Relaxed point defects in BaMgPF (P4/nmm)

Each is one defect in a periodic cell, named by the atoms that it adds and removes. Nearby atoms may have rearranged, and its site needn't be the most stable one. Unless it was free, the lattice is the bulk crystal's, which may come from another functional.

Ba in place of one P atom (Ba13F12Mg12P11, charge +3), loosely relaxed in r2SCAN:
48
Lattice="-4.3182 8.6364 0 0 -4.3182 -9.5216 -8.6364 -8.6364 0" pbc="T T T"
F -7.472 -9.764 -9.482
F -7.494 -5.378 -9.477
F -3.336 -5.362 -9.465
F -5.429 -3.307 -9.492
F -9.656 -3.165 -9.483
F -7.6 -1.108 -9.472
F -1.087 -3.228 -9.427
Ba -7.553 -7.557 -8.036
Ba -11.826 -3.31 -8
Ba -3.3 -3.176 -7.974
Ba -7.547 1.077 -8.021
Ba -7.532 -3.242 -7.891
Ba -3.246 1.046 -7.804
P -9.702 -5.443 -6.265
P -9.699 -1.076 -6.262
P -1.108 -1.049 -6.273
P -5.406 3.215 -6.296
P -5.397 -5.404 -6.191
P -5.38 -1.078 -6.194
Mg -7.553 -9.712 -4.957
Mg -1.109 -3.24 -4.96
Mg -9.687 -3.252 -4.935
Mg -3.244 3.252 -4.914
Mg -9.707 -7.563 -4.79
Mg -5.391 -7.572 -4.812
Mg -7.544 -5.437 -4.792
Mg -3.236 -5.393 -4.814
Mg -5.389 -3.25 -4.762
Mg -7.555 -1.091 -4.801
Mg -3.241 -1.07 -4.767
Mg -5.402 1.089 -4.798
P -7.55 1.078 -3.373
P -7.549 -7.69 -3.335
P -7.638 -3.263 -3.349
P -3.136 -3.23 -3.339
P -3.241 1.192 -3.34
Ba -3.254 5.412 -1.743
Ba -9.408 -5.622 -1.553
Ba -5.412 -1.136 -1.555
Ba -9.425 -0.779 -1.556
Ba -5.662 2.955 -1.554
Ba -5.372 -5.35 -1.547
Ba -1.407 -0.847 -1.538
F -9.816 -3.222 -0.271
F -11.887 -1.168 -0.265
F -3.233 3.349 -0.267
F -5.306 5.395 -0.26
F -5.387 -3.234 -0.023

Ba in place of one P atom (Ba13F12Mg12P11, charge +5), relaxed in r2SCAN:
48
Lattice="-4.3182 8.6364 0 0 -4.3182 -9.5216 -8.6364 -8.6364 0" pbc="T T T"
F -5.382 -7.558 -9.51
F -7.491 -5.372 -9.461
F -5.424 -3.309 -9.503
F -7.46 -9.756 -9.44
F -3.336 -5.376 -9.421
F -9.647 -3.164 -9.449
F -1.098 -3.227 -9.377
F -7.601 -1.086 -9.426
Ba -7.553 -7.525 -8.08
Ba -11.812 -3.32 -8.022
Ba -3.343 -3.175 -8.008
Ba -7.565 1.084 -7.993
Ba -7.496 -3.239 -7.92
Ba -3.266 1.005 -7.911
P -9.714 -5.435 -6.202
P -5.391 -5.426 -6.179
P -9.715 -1.127 -6.197
P -5.388 -1.057 -6.19
P -1.107 -1.044 -6.238
P -5.391 3.256 -6.245
Mg -7.559 -9.485 -5.07
Mg -1.355 -3.215 -5.078
Mg -9.442 -3.273 -5.014
Mg -3.252 3.015 -5.026
Mg -3.269 -5.418 -4.758
Mg -5.386 -3.253 -4.782
Mg -9.669 1.069 -4.759
Mg -5.442 1.081 -4.756
Mg -9.718 -7.562 -4.702
Mg -7.496 -5.483 -4.74
Mg -7.524 -1.072 -4.738
Mg -3.282 -1.016 -4.733
P -7.542 -7.717 -3.304
P -7.615 -3.281 -3.319
P -3.136 -3.207 -3.33
P -7.547 1.078 -3.334
P -3.264 1.218 -3.304
Ba -3.239 5.425 -1.986
Ba -9.389 -5.636 -1.497
Ba -5.36 -5.353 -1.502
Ba -5.407 -1.14 -1.522
Ba -9.424 -0.771 -1.519
Ba -1.413 -0.84 -1.48
Ba -5.694 2.96 -1.527
F -9.884 -3.224 -0.365
F -3.23 3.419 -0.38
F -5.218 5.396 -0.351
F -11.892 -1.26 -0.346

Ba in place of one P atom (Ba13F12Mg12P11, charge -1), loosely relaxed in r2SCAN:
48
Lattice="-4.3182 8.6364 0 0 -4.3182 -9.5216 -8.6364 -8.6364 0" pbc="T T T"
F -7.479 -9.751 -9.48
F -7.493 -5.384 -9.503
F -3.332 -5.381 -9.498
F -5.437 -3.306 -9.478
F -9.696 -3.159 -9.495
F -7.611 -1.126 -9.499
F -1.049 -3.227 -9.435
Ba -7.565 -7.57 -7.983
Ba -3.244 -3.205 -7.954
Ba -7.549 1.074 -8.008
Ba -11.84 -3.265 -7.899
Ba -7.588 -3.251 -7.892
Ba -3.222 1.107 -7.831
P -9.702 -5.426 -6.318
P -1.103 -1.055 -6.3
P -9.709 -1.042 -6.285
P -5.406 3.188 -6.334
P -5.396 -5.374 -6.227
P -5.38 -1.09 -6.215
Mg -9.698 -7.555 -4.829
Mg -5.435 -7.547 -4.842
Mg -3.205 -5.361 -4.838
Mg -7.588 -5.331 -4.807
Mg -7.586 -1.105 -4.823
Mg -3.19 -1.141 -4.777
Mg -5.364 1.087 -4.823
Mg -5.387 -3.239 -4.736
Mg -3.228 3.312 -4.677
Mg -9.831 -3.22 -4.627
Mg -11.883 -1.15 -4.614
Mg -5.279 5.389 -4.638
P -7.547 -7.462 -3.351
P -7.554 1.088 -3.403
P -3.252 -3.274 -3.308
P -7.53 -3.203 -3.319
P -3.231 1.027 -3.342
Ba -3.237 5.3 -1.76
Ba -9.439 -5.584 -1.594
Ba -5.398 -5.336 -1.591
Ba -5.401 -1.131 -1.592
Ba -1.296 -0.909 -1.564
Ba -9.514 -0.85 -1.584
Ba -5.625 2.99 -1.588
F -9.723 -3.227 -0.196
F -11.868 -1.129 -0.221
F -5.403 5.358 -0.189
F -3.261 3.23 -0.108
F -5.393 -3.222 -0.03

Ba in place of one P atom (Ba13F12Mg12P11, charge +2, atomic moments summing to 0.3 μB), loosely relaxed in r2SCAN:
48
Lattice="-4.3182 8.6364 0 0 -4.3182 -9.5216 -8.6364 -8.6364 0" pbc="T T T"
F -7.472 -9.768 -9.484
F -7.49 -5.381 -9.483
F -3.331 -5.362 -9.478
F -5.428 -3.29 -9.498
F -9.666 -3.182 -9.502
F -1.08 -3.229 -9.46
F -7.611 -1.113 -9.477
Ba -7.557 -7.561 -8.03
Ba -11.831 -3.308 -7.99
Ba -3.278 -3.182 -7.983
Ba -7.552 1.082 -8.021
Ba -7.55 -3.247 -7.896
Ba -3.236 1.069 -7.83
P -9.692 -5.439 -6.267
P -9.698 -1.094 -6.256
P -1.127 -1.057 -6.279
P -5.407 3.23 -6.283
P -5.397 -5.41 -6.218
P -5.38 -1.07 -6.22
Mg -7.566 -9.757 -4.931
Mg -3.232 3.304 -4.877
Mg -9.704 -7.565 -4.808
Mg -5.398 -7.583 -4.832
Mg -7.535 -5.426 -4.801
Mg -3.246 -5.382 -4.824
Mg -9.697 -3.261 -4.81
Mg -5.389 -3.252 -4.767
Mg -1.093 -3.231 -4.831
Mg -7.548 -1.104 -4.811
Mg -3.251 -1.082 -4.775
Mg -5.403 1.1 -4.812
P -7.554 1.077 -3.387
P -3.246 1.19 -3.361
P -7.545 -7.686 -3.348
P -7.549 -3.261 -3.337
P -3.228 -3.233 -3.329
Ba -3.237 5.426 -1.757
Ba -9.404 -5.596 -1.582
Ba -5.377 -5.347 -1.562
Ba -5.407 -1.134 -1.564
Ba -1.395 -0.878 -1.567
Ba -9.427 -0.819 -1.568
Ba -5.67 2.983 -1.568
F -3.237 3.349 -0.265
F -9.766 -3.228 -0.237
F -11.883 -1.16 -0.243
F -5.352 5.391 -0.242
F -5.389 -3.234 -0.021

Ba in place of one P atom (Ba13F12Mg12P11, charge +4, atomic moments summing to 0.3 μB), loosely relaxed in r2SCAN:
48
Lattice="-4.3182 8.6364 0 0 -4.3182 -9.5216 -8.6364 -8.6364 0" pbc="T T T"
F -7.463 -9.758 -9.463
F -7.488 -5.377 -9.466
F -5.426 -3.309 -9.493
F -9.647 -3.161 -9.467
F -3.339 -5.371 -9.443
F -1.097 -3.225 -9.401
F -7.603 -1.095 -9.448
Ba -7.556 -7.54 -8.052
Ba -11.818 -3.321 -8.033
Ba -3.321 -3.18 -7.99
Ba -7.552 1.081 -8.003
Ba -7.512 -3.241 -7.905
Ba -3.256 1.028 -7.871
P -1.108 -1.051 -6.258
P -5.398 3.233 -6.275
P -9.712 -5.439 -6.236
P -5.395 -5.415 -6.182
P -9.707 -1.098 -6.24
P -5.382 -1.071 -6.188
Mg -7.556 -9.594 -5.021
Mg -9.562 -3.26 -4.987
Mg -1.23 -3.232 -5.022
Mg -3.25 3.142 -4.973
Mg -7.523 -5.461 -4.766
Mg -3.251 -5.41 -4.785
Mg -5.388 -3.254 -4.768
Mg -7.541 -1.081 -4.771
Mg -9.692 1.065 -4.784
Mg -5.425 1.085 -4.776
Mg -9.71 -7.563 -4.747
Mg -3.26 -1.047 -4.746
P -7.552 1.076 -3.353
P -7.544 -7.71 -3.317
P -7.636 -3.273 -3.336
P -3.131 -3.222 -3.334
P -3.254 1.214 -3.332
Ba -3.243 5.426 -1.849
Ba -9.398 -5.631 -1.52
Ba -5.366 -5.356 -1.529
Ba -5.409 -1.132 -1.541
Ba -9.428 -0.778 -1.524
Ba -1.41 -0.84 -1.501
Ba -5.677 2.956 -1.532
F -9.843 -3.225 -0.312
F -11.891 -1.206 -0.299
F -3.231 3.386 -0.323
F -5.265 5.397 -0.302
F -5.385 -3.237 -0.008

Ba in place of one P atom (Ba13F12Mg12P11, charge -2, atomic moments summing to 0.2 μB), relaxed in r2SCAN:
48
Lattice="-4.3182 8.6364 0 0 -4.3182 -9.5216 -8.6364 -8.6364 0" pbc="T T T"
F -7.482 -9.749 -9.495
F -7.488 -5.384 -9.507
F -3.334 -5.389 -9.506
F -5.432 -3.312 -9.468
F -9.687 -3.151 -9.485
F -7.612 -1.121 -9.511
F -1.053 -3.224 -9.426
Ba -7.563 -7.581 -7.981
Ba -3.241 -3.207 -7.953
Ba -7.549 1.074 -8.012
Ba -11.843 -3.258 -7.874
Ba -7.585 -3.246 -7.897
Ba -3.224 1.112 -7.809
P -9.7 -5.435 -6.312
P -9.705 -1.029 -6.292
P -1.104 -1.044 -6.301
P -5.406 3.173 -6.327
P -5.398 -5.375 -6.218
P -5.384 -1.097 -6.218
Mg -9.702 -7.557 -4.833
Mg -5.439 -7.555 -4.838
Mg -3.195 -5.368 -4.83
Mg -7.599 -5.329 -4.795
Mg -3.183 -1.152 -4.773
Mg -7.598 -1.101 -4.818
Mg -5.359 1.085 -4.823
Mg -9.863 -3.218 -4.652
Mg -5.389 -3.241 -4.735
Mg -5.247 5.384 -4.657
Mg -11.886 -1.177 -4.592
Mg -3.228 3.337 -4.637
P -7.546 -7.449 -3.353
P -7.554 1.082 -3.397
P -3.249 -3.286 -3.315
P -7.541 -3.194 -3.326
P -3.236 0.995 -3.342
Ba -3.228 5.333 -1.812
Ba -9.446 -5.596 -1.612
Ba -5.404 -5.338 -1.602
Ba -5.397 -1.132 -1.614
Ba -1.296 -0.891 -1.585
Ba -9.519 -0.835 -1.578
Ba -5.617 2.978 -1.598
F -9.719 -3.225 -0.186
F -11.865 -1.123 -0.171
F -5.393 5.361 -0.193
F -3.264 3.237 -0.11
F -5.394 -3.219 -0.034

Mg in place of one F atom (Ba12F11Mg13P12, charge +1), relaxed in r2SCAN:
48
Lattice="-4.3182 8.6364 0 0 -4.3182 -9.5216 -8.6364 -8.6364 0" pbc="T T T"
F -9.693 -7.579 -9.498
F -5.373 -7.537 -9.491
F -7.534 -5.446 -9.507
F -3.213 -5.382 -9.501
F -5.383 -3.241 -9.492
F -7.55 -1.074 -9.511
F -3.2 -1.094 -9.509
Ba -7.529 -7.617 -7.994
Ba -7.622 -3.253 -8.037
Ba -3.216 -3.23 -7.993
Ba -7.543 1.077 -7.96
Ba -3.234 1.151 -8.032
Ba -11.92 -3.196 -7.408
P -9.711 -5.398 -6.177
P -5.389 -5.421 -6.214
P -5.379 -1.061 -6.234
P -1.07 -1.051 -6.156
P -5.385 3.237 -6.19
P -9.726 -1.068 -6.137
Mg -7.532 -5.379 -4.781
Mg -5.385 -3.233 -4.826
Mg -7.518 -1.07 -4.772
Mg -3.253 -1.064 -4.777
Mg -5.39 1.075 -4.76
Mg -7.547 3.229 -4.77
Mg -9.739 -7.541 -4.746
Mg -9.667 -3.238 -4.719
Mg -1.106 -3.241 -4.727
Mg -11.87 -1.047 -4.672
Mg -9.677 1.091 -4.729
Mg -3.246 3.205 -4.709
P -7.563 -7.516 -3.306
P -11.875 -3.246 -3.337
P -7.508 -3.241 -3.339
P -3.242 -3.23 -3.346
P -7.525 1.082 -3.315
P -3.237 1.071 -3.283
Ba -9.787 -5.317 -1.609
Ba -5.271 -5.234 -1.628
Ba -9.55 -1.23 -1.625
Ba -1.19 -1.189 -1.613
Ba -5.384 -1.07 -1.516
Ba -5.392 3.208 -1.503
Mg -7.334 -7.587 -0.784
F -7.573 -5.561 -0.156
F -11.897 -0.965 -0.236
F -0.661 1.067 -0.139
F -5.389 5.4 -0.002

Mg in place of one F atom (Ba12F11Mg13P12, charge +3), loosely relaxed in r2SCAN:
48
Lattice="-4.3182 8.6364 0 0 -4.3182 -9.5216 -8.6364 -8.6364 0" pbc="T T T"
F -9.682 -7.616 -9.502
F -5.584 -7.586 -9.507
F -11.938 -5.387 -9.45
F -3.347 -5.363 -9.474
F -1.062 -3.104 -9.462
F -5.491 1.12 -9.489
Ba -3.345 -3.19 -8.003
Ba -7.65 1.063 -8.009
Ba -3.316 1.064 -7.963
Ba -7.655 -7.337 -7.883
Ba -11.93 -3.296 -7.894
Ba -7.637 -3.149 -7.444
P -9.791 -5.34 -6.153
P -9.809 -1.017 -6.164
P -1.135 -1.023 -6.222
P -5.478 3.278 -6.206
P -5.498 -5.353 -6.139
P -5.504 -1.026 -6.144
Mg -3.3 -5.325 -4.779
Mg -1.164 -3.178 -4.785
Mg -3.295 -1.028 -4.763
Mg -7.663 -9.654 -4.743
Mg -9.8 -7.527 -4.726
Mg -5.518 -7.512 -4.718
Mg -7.664 -5.369 -4.664
Mg -9.836 -3.183 -4.695
Mg -5.448 -3.173 -4.725
Mg -7.65 -1.008 -4.672
Mg -5.451 1.134 -4.744
Mg -3.335 3.261 -4.748
P -11.981 -3.194 -3.318
P -7.646 -3.183 -3.29
P -3.309 -3.197 -3.303
P -3.321 1.119 -3.29
P -7.645 1.158 -3.286
P -7.641 -7.506 -3.24
Ba -5.544 -5.222 -1.711
Ba -9.901 -5.403 -1.595
Ba -9.949 -1.205 -1.574
Ba -5.336 -1.142 -1.596
Ba -5.374 3.436 -1.623
Ba -1.152 -1.007 -1.462
Mg -7.658 1.119 -0.849
F -5.807 1.135 -0.155
F -9.531 1.162 -0.191
F -7.664 2.998 -0.168
F -7.665 -0.726 -0.132
F -3.348 3.245 -0.004

Mg in place of one F atom (Ba12F11Mg13P12, charge +2, atomic moments summing to 0.3 μB), relaxed in r2SCAN:
48
Lattice="-4.3182 8.6364 0 0 -4.3182 -9.5216 -8.6364 -8.6364 0" pbc="T T T"
F -9.688 -7.551 -9.513
F -5.393 -7.557 -9.51
F -7.555 -5.394 -9.487
F -3.219 -5.401 -9.501
F -5.363 -3.24 -9.476
F -7.571 -1.115 -9.503
F -3.199 -1.08 -9.5
F -5.37 1.083 -9.513
Ba -7.529 -7.592 -7.996
Ba -7.513 -3.241 -7.957
Ba -3.187 -3.236 -8.002
Ba -7.546 1.07 -7.971
Ba -3.229 1.129 -8.008
Ba -11.898 -3.225 -7.434
P -9.705 -5.396 -6.173
P -5.391 -5.413 -6.205
P -9.721 -1.079 -6.157
P -5.377 -1.069 -6.229
P -1.053 -1.064 -6.161
P -5.372 3.244 -6.186
Mg -7.529 -5.365 -4.774
Mg -5.375 -3.228 -4.806
Mg -7.514 -1.072 -4.769
Mg -3.25 -1.07 -4.777
Mg -9.66 1.089 -4.756
Mg -5.384 1.073 -4.755
Mg -7.54 3.23 -4.775
Mg -9.742 -7.549 -4.748
Mg -9.666 -3.235 -4.722
Mg -11.863 -1.064 -4.688
Mg -3.244 3.203 -4.703
Mg -5.423 5.39 -4.717
P -7.543 -7.525 -3.324
P -11.868 -3.236 -3.325
P -7.515 -3.239 -3.316
P -3.243 -3.237 -3.334
P -7.534 1.081 -3.309
P -3.23 1.067 -3.284
Ba -9.835 -5.276 -1.624
Ba -5.249 -5.238 -1.649
Ba -9.531 -1.202 -1.638
Ba -1.223 -1.232 -1.622
Ba -5.386 -1.059 -1.505
Ba -5.39 3.199 -1.491
Mg -7.556 -7.574 -0.883
F -7.52 -5.728 -0.152
F -11.843 -0.785 -0.187
F -0.763 1.072 -0.171

Mg in place of one P atom (Ba12F12Mg13P11, charge +5), loosely relaxed in r2SCAN:
48
Lattice="-4.3182 8.6364 0 0 -4.3182 -9.5216 -8.6364 -8.6364 0" pbc="T T T"
F -7.525 -9.723 -9.48
F -5.389 -7.568 -9.496
F -7.553 -5.406 -9.506
F -3.253 -5.414 -9.478
F -9.698 -3.214 -9.504
F -1.092 -3.23 -9.477
F -7.573 -1.072 -9.478
Ba -7.551 -7.535 -8.06
Ba -11.841 -3.28 -8.04
Ba -7.522 -3.242 -7.996
Ba -3.299 -3.225 -8.036
Ba -7.568 1.077 -8.008
Ba -3.259 1.006 -7.561
P -9.749 -5.413 -6.17
P -5.388 -5.415 -6.236
P -9.731 -1.133 -6.207
P -5.378 -1.052 -6.218
P -1.099 -1.07 -6.201
P -5.364 3.268 -6.208
Mg -7.549 -9.523 -4.991
Mg -9.484 -3.253 -4.953
Mg -1.316 -3.228 -4.98
Mg -3.251 3.117 -4.87
Mg -7.496 -5.45 -4.778
Mg -3.278 -5.421 -4.779
Mg -5.39 -3.255 -4.815
Mg -7.526 -1.069 -4.77
Mg -9.675 1.08 -4.804
Mg -9.701 -7.555 -4.704
Mg -3.291 -1.07 -4.708
Mg -5.449 1.076 -4.737
P -7.561 1.079 -3.359
P -7.527 -7.645 -3.339
P -7.569 -3.264 -3.35
P -3.194 -3.237 -3.33
P -3.262 1.156 -3.337
Ba -9.442 -5.585 -1.607
Ba -1.329 -0.889 -1.599
Ba -9.482 -0.828 -1.636
Ba -5.641 3.005 -1.608
Ba -5.377 -5.371 -1.509
Ba -5.406 -1.135 -1.504
Mg -3.223 5.411 -0.949
F -11.879 -1.386 -0.454
F -3.217 3.565 -0.485
F -10.026 -3.219 -0.417
F -5.055 5.394 -0.409
F -5.39 1.046 -0.01

Mg in place of one P atom (Ba12F12Mg13P11, charge +4, atomic moments summing to 0.3 μB), loosely relaxed in r2SCAN:
48
Lattice="-4.3182 8.6364 0 0 -4.3182 -9.5216 -8.6364 -8.6364 0" pbc="T T T"
F -7.528 -9.721 -9.485
F -5.392 -7.568 -9.495
F -7.557 -5.409 -9.507
F -3.247 -5.414 -9.484
F -9.698 -3.216 -9.514
F -1.081 -3.237 -9.489
F -7.578 -1.076 -9.491
Ba -7.567 -7.537 -8.047
Ba -11.842 -3.283 -8.039
Ba -7.533 -3.243 -7.983
Ba -3.284 -3.214 -8.031
Ba -7.548 1.073 -8.015
Ba -3.256 1.039 -7.647
P -9.758 -5.394 -6.161
P -5.388 -5.419 -6.249
P -9.744 -1.128 -6.201
P -5.381 -1.056 -6.228
P -1.077 -1.085 -6.186
P -5.357 3.279 -6.192
Mg -7.548 -9.576 -4.904
Mg -9.533 -3.245 -4.89
Mg -1.265 -3.227 -4.899
Mg -7.503 -5.431 -4.784
Mg -3.274 -5.407 -4.788
Mg -5.392 -3.253 -4.809
Mg -7.527 -1.077 -4.783
Mg -9.691 1.082 -4.804
Mg -5.433 1.077 -4.754
Mg -3.25 3.162 -4.805
Mg -9.702 -7.554 -4.718
Mg -3.287 -1.077 -4.727
P -7.56 1.081 -3.368
P -7.529 -7.615 -3.334
P -7.556 -3.254 -3.349
P -3.222 -3.24 -3.326
P -3.26 1.132 -3.332
Ba -9.467 -5.57 -1.612
Ba -9.503 -0.856 -1.636
Ba -1.303 -0.915 -1.61
Ba -5.617 3.023 -1.607
Ba -5.388 -5.369 -1.532
Ba -5.403 -1.133 -1.517
Mg -3.223 5.393 -1.115
F -10.031 -3.229 -0.411
F -11.876 -1.404 -0.445
F -3.216 3.559 -0.433
F -5.052 5.388 -0.408
F -5.393 1.05 -0.006

P in place of one Mg atom (Ba24F24Mg23P25, charge +3), relaxed in r2SCAN:
96
Lattice="8.6364 -4.3182 -9.5216 8.6364 4.3182 9.5216 4.3182 -8.6364 9.5216" pbc="T T T"
Mg 7.519 -3.253 -4.893
Mg 9.646 -5.477 -4.775
P 11.877 -3.237 -4.762
P 10.04 -3.251 -3.507
P 9.707 -7.554 -3.333
P 5.472 -3.249 -3.337
Ba 11.878 -9.719 -1.509
Ba 7.531 -5.452 -1.53
Ba 11.863 -5.43 -1.49
Ba 3.245 -1.068 -1.543
Ba 7.525 -1.033 -1.518
Ba 11.871 -1.043 -1.486
F 7.59 -3.244 -0.081
F 9.713 -9.713 -0.002
F 14.052 -9.7 0.02
F 11.861 -7.564 0.009
F 9.696 -5.393 -0.034
F 14.042 -5.395 -0.032
F 3.242 -3.212 0.036
F 11.875 -3.238 -0.034
F 1.093 -1.089 0.017
F 5.389 -1.088 0.019
F 9.7 -1.087 -0.025
F 14.048 -1.091 -0.025
Ba 14.002 -11.865 1.486
Ba 9.693 -7.553 1.539
Ba 13.985 -7.523 1.51
Ba 5.465 -3.284 1.48
Ba 9.724 -3.247 1.52
Ba 14.008 -3.243 1.519
P 11.891 -9.715 3.311
P 16.189 -5.492 3.311
P 7.563 -5.386 3.312
P 11.867 -5.404 3.302
P 7.543 -1.077 3.308
P 11.874 -1.082 3.324
P 16.209 -1.118 3.294
P 16.196 -10.046 3.492
P 3.24 -0.746 3.491
Mg 7.596 1.094 4.637
Mg 14.008 -5.415 4.745
Mg 18.353 -5.393 4.735
Mg 11.874 1.078 4.742
Mg 9.714 -9.709 4.767
Mg 13.963 -9.659 4.757
Mg 7.56 -7.546 4.759
Mg 11.845 -7.536 4.755
Mg 5.425 -5.374 4.753
Mg 9.717 -5.395 4.761
Mg 7.585 -3.254 4.756
Mg 16.167 -3.292 4.751
Mg 11.87 -3.247 4.755
Mg 5.47 -1.138 4.757
Mg 9.72 -1.085 4.767
Mg 14.031 -1.104 4.757
Mg 16.189 -7.531 4.876
Mg 3.247 -3.259 4.875
P 5.072 1.088 6.024
P 9.717 -7.558 6.208
P 14.024 -7.583 6.203
P 18.362 -7.552 6.198
P 5.397 -7.529 6.208
P 14.04 -3.26 6.182
P 5.409 -3.209 6.215
P 9.714 -3.234 6.203
P 9.643 1.088 6.197
Ba 7.572 -5.408 7.989
Ba 11.874 -5.364 7.981
Ba 16.183 -5.373 8.007
Ba 7.59 -1.158 8.009
Ba 11.889 -1.07 7.971
Ba 7.589 3.277 8.009
F 7.561 -7.564 9.541
F 20.499 -7.558 9.519
F 11.886 -7.54 9.507
F 16.192 -7.539 9.517
F 14.03 -5.395 9.521
F 11.891 -3.208 9.521
F 16.182 -3.236 9.527
F 9.728 -1.09 9.511
F 14.043 -1.092 9.505
F 7.525 1.06 9.459
F 9.711 -5.378 9.551
F 7.569 -3.27 9.594
Ba 18.326 -7.551 11.046
Ba 9.758 -7.545 11.008
Ba 14.051 -7.55 11.045
Ba 9.779 -3.217 11.033
Ba 9.669 1.041 10.999
Ba 14.048 -3.246 11.064
P 11.859 -5.359 12.843
P 11.882 -0.98 12.845
P 16.19 -5.397 12.866
Mg 14.036 -5.372 14.294
Mg 9.787 -5.32 14.285
Mg 11.905 -3.182 14.289

One Mg vacancy (Ba24F24Mg23P24, charge -2), relaxed in r2SCAN:
95
Lattice="8.6364 -4.3182 -9.5216 8.6364 4.3182 9.5216 4.3182 -8.6364 9.5216" pbc="T T T"
Mg 9.873 -5.249 -4.754
Mg 7.569 -3.24 -4.692
P 9.753 -7.546 -3.324
P 5.362 -3.239 -3.317
P 9.607 -3.238 -3.194
Ba 11.878 -5.359 -1.584
Ba 11.88 -1.133 -1.583
Ba 11.875 -9.717 -1.545
Ba 7.573 -5.392 -1.546
Ba 3.237 -1.092 -1.528
Ba 7.564 -1.099 -1.54
F 11.89 -11.867 0.008
F 11.872 -7.555 -0.021
F 9.722 -5.412 0.014
F 14.036 -5.403 0
F 7.539 -3.246 0.026
F 11.875 -3.246 0.019
F 5.393 -1.089 -0.002
F 9.719 -1.085 0.006
F 14.034 -1.084 0.005
Ba 9.733 -7.575 1.522
Ba 14.045 -7.575 1.533
Ba 9.709 -3.244 1.523
Ba 14.047 -3.245 1.524
Ba 14.079 -11.876 1.578
Ba 5.367 -3.243 1.554
P 16.196 -9.602 3.196
P 3.236 -1.2 3.198
P 11.896 -9.743 3.331
P 7.555 -5.406 3.324
P 11.884 -5.407 3.333
P 16.197 -5.337 3.322
P 7.539 -1.067 3.332
P 11.879 -1.092 3.316
P 16.216 -1.045 3.331
Mg 9.727 -9.733 4.741
Mg 16.199 -7.558 4.682
Mg 3.234 -3.25 4.683
Mg 9.707 -1.08 4.748
Mg 14.191 -9.871 4.757
Mg 7.552 -7.572 4.753
Mg 11.928 -7.604 4.757
Mg 5.377 -5.417 4.761
Mg 9.718 -5.409 4.754
Mg 14.059 -5.397 4.773
Mg 18.353 -5.406 4.778
Mg 7.506 -3.211 4.755
Mg 11.884 -3.243 4.764
Mg 16.25 -3.183 4.764
Mg 14.05 -1.072 4.753
Mg 5.243 -0.94 4.757
Mg 7.547 1.072 4.822
Mg 11.877 1.071 4.758
P 5.391 -7.578 6.184
P 9.723 -7.569 6.178
P 14.069 -7.575 6.188
P 18.32 -7.585 6.192
P 5.366 -3.24 6.181
P 9.708 -3.249 6.179
P 14.048 -3.234 6.198
P 9.754 1.07 6.199
P 5.507 1.065 6.32
Ba 7.551 -5.394 7.985
Ba 11.876 -5.425 7.979
Ba 16.205 -5.418 7.974
Ba 7.551 -1.057 7.967
Ba 11.875 -1.098 7.976
Ba 7.551 3.231 7.975
F 7.556 -7.554 9.496
F 11.859 -7.558 9.534
F 16.195 -7.574 9.514
F 5.395 -5.408 9.5
F 9.717 -5.412 9.496
F 14.038 -5.414 9.506
F 18.355 -5.408 9.516
F 11.881 -3.267 9.502
F 16.197 -3.257 9.528
F 7.552 -3.228 9.488
F 9.726 -1.091 9.51
F 14.028 -1.104 9.521
F 11.878 1.048 9.491
F 7.575 1.084 9.541
F 9.72 3.233 9.518
Ba 18.369 -7.565 11.047
Ba 9.664 -7.565 11.103
Ba 14.022 -7.567 11.05
Ba 9.699 -3.258 11.059
Ba 14.025 -3.26 11.051
Ba 9.742 1.076 11.075
P 11.858 -5.449 12.832
P 16.193 -5.408 12.827
P 11.868 -1.157 12.841
Mg 9.567 -5.561 14.278
Mg 14.021 -5.421 14.261
Mg 11.823 -3.315 14.273
